Relaxed structures: R-3m Ge4As2Te7(0001) on R-3m Bi2Se3(0001)

1 cell of Ge4As2Te7(0001) on 1 of Bi2Se3(0001), with [11-20] along [1-210]; the film is strained by +0.1% and +0.1% in the plane and −0.1% along its normal. The learned potential PET-MAD placed the film on the substrate, for up to three pairs of terminations. DFT then relaxed up to 6 Å on each side of the interface, with the rest of the substrate held and the rest of the film rigid, and the same atoms of each slab alone.

The interface (2 As, 6 Bi, 4 Ge, 9 Se and 7 Te atoms), relaxed in r2SCAN+rVV10:
28
Lattice="4.1476 0 0 -2.0738 3.5919 0 0 0 64" pbc="T T F"
Se 0.008 0.007 7.055
Bi 2.08 1.204 8.594
Se 0.005 2.398 10.53
Bi 0 0 12.449
Se 2.074 1.197 14.008
Se 0 2.395 16.755
Bi 0 0 18.314
Se 2.074 1.197 20.249
Bi 0 2.395 22.184
Se 0 0 23.743
Se 2.074 1.197 26.49
Bi 0 2.395 28.049
Se 2.074 3.586 29.975
Bi 2.068 1.191 31.904
Se 0 2.385 33.464
Te 2.083 3.538 36.355
As 2.062 1.147 37.872
Te 0.012 2.339 39.72
Ge 2.072 3.543 41.406
Te 2.072 1.148 43.2
Ge -0.001 2.345 44.911
Te 2.072 3.543 46.669
Ge 2.072 1.148 48.428
Te -0.001 2.345 50.139
Ge 2.072 3.543 51.932
Te 2.077 1.15 53.595
As -0.001 2.346 55.429
Te 2.074 3.543 56.963

The strained slab of R-3m Ge4As2Te7(0001) alone (2 As, 4 Ge and 7 Te atoms), relaxed in r2SCAN+rVV10:
13
Lattice="4.1476 0 0 -2.0738 3.5919 0 0 0 33.6" pbc="T T F"
Te 2.094 3.522 6.491
As 2.072 1.136 8.005
Te 0.024 2.324 9.848
Ge 2.082 3.529 11.536
Te 2.082 1.135 13.33
Ge 0.008 2.332 15.041
Te 2.082 3.529 16.799
Ge 2.082 1.135 18.558
Te 0.008 2.332 20.269
Ge 2.082 3.529 22.063
Te 2.086 1.136 23.726
As 0.009 2.332 25.559
Te 2.083 3.53 27.093
